Relaxed structures: GaAs0.75Sb0.25/In0.125Al0.125Ga0.75As0.9375Sb0.0625 on GaAs(001)

Each layer is strained to the substrate's lattice, and an alloy is one quasirandom cell.

A superlattice of the two layers (Al3As40Ga41In4Sb8), relaxed in r2SCAN:
96
Lattice="7.9917 0 0 0 7.9917 0 0 0 35.0448" pbc="T T T"
Ga 0.049 3.995 0.65
Ga 3.941 4.023 0.749
Ga 7.937 0.009 0.774
Ga 4.05 7.973 0.823
As 1.977 0.017 2.143
As 1.962 3.977 2.144
As 6.018 0.008 2.29
Sb 6.027 4.016 2.259
Ga 1.925 5.996 3.52
Ga 1.989 1.992 3.606
Ga 6 1.932 3.791
Ga 6.11 6.091 3.763
As 0.062 1.985 5.124
As 3.933 1.983 5.119
As 0.1 6.009 5.135
Sb 3.939 6.004 5.131
Ga 0.097 3.992 6.54
Ga 0.113 0.005 6.554
Ga 3.88 0.093 6.638
Ga 3.896 3.9 6.619
As 1.973 0.019 8.099
Sb 6.012 0.013 8.094
As 1.977 3.98 8.097
Sb 6.01 3.981 8.101
Ga 1.977 1.986 9.522
Ga 1.991 6.008 9.502
Ga 6.009 1.994 9.725
Ga 5.992 5.996 9.706
As 0.064 1.986 11.025
As 3.929 1.976 11.007
As 0.059 6.008 11.031
As 3.928 6.016 11.013
Ga 0.109 3.98 12.403
Ga 3.872 3.992 12.374
Ga 0.046 0.021 12.466
Ga 3.943 0.004 12.476
As 6 0.04 13.828
As 2.003 3.973 13.918
Sb 5.973 3.971 13.854
As 1.984 0.013 13.954
Ga 1.942 5.973 15.316
Ga 6.057 6.107 15.27
Ga 5.962 1.899 15.406
Ga 2.011 2.006 15.401
As 7.959 5.948 16.728
As 7.97 2.037 16.772
Sb 4.033 6.028 16.843
As 4.003 1.941 16.884
Ga 7.869 4.007 18.192
Ga 4.125 3.912 18.304
In 7.985 7.971 18.346
Ga 3.998 0.056 18.449
Sb 1.973 4.058 19.701
As 6.026 3.974 19.822
As 5.929 0.023 19.933
As 2.063 7.918 19.878
Al 6.003 2.02 21.328
Ga 5.982 5.975 21.284
In 1.975 1.961 21.418
Ga 2.014 6.026 21.366
As 7.977 6.007 22.748
As 4.014 5.988 22.764
As 4.105 2.007 22.851
As 7.865 1.999 22.888
Ga 4.01 4.015 24.206
Ga 7.977 4.034 24.222
Ga 4.025 7.975 24.215
Al 7.974 7.969 24.227
As 2.015 4.002 25.61
As 5.976 4.015 25.629
As 2.006 7.986 25.625
As 5.996 7.974 25.638
Ga 2.019 2.011 27.045
Ga 5.978 1.998 27.017
Ga 5.976 5.994 27.027
Ga 2.022 5.981 27.05
As 7.974 2.066 28.406
As 7.967 5.925 28.391
As 4.019 1.981 28.49
As 4.029 6.003 28.472
Ga 4.093 4.006 29.869
Ga 7.887 4.007 29.861
Ga 4.032 7.97 29.934
In 7.963 7.98 29.953
Sb 1.993 4.068 31.349
As 5.988 3.995 31.41
As 2.103 7.892 31.388
As 5.893 0.004 31.507
Al 5.961 2.017 32.886
Ga 5.974 5.979 32.889
In 2.039 1.898 32.971
Ga 2.02 6.073 32.962
As 7.979 6.035 34.328
As 7.881 1.964 34.372
As 4.01 6.011 34.377
As 4.118 1.989 34.475
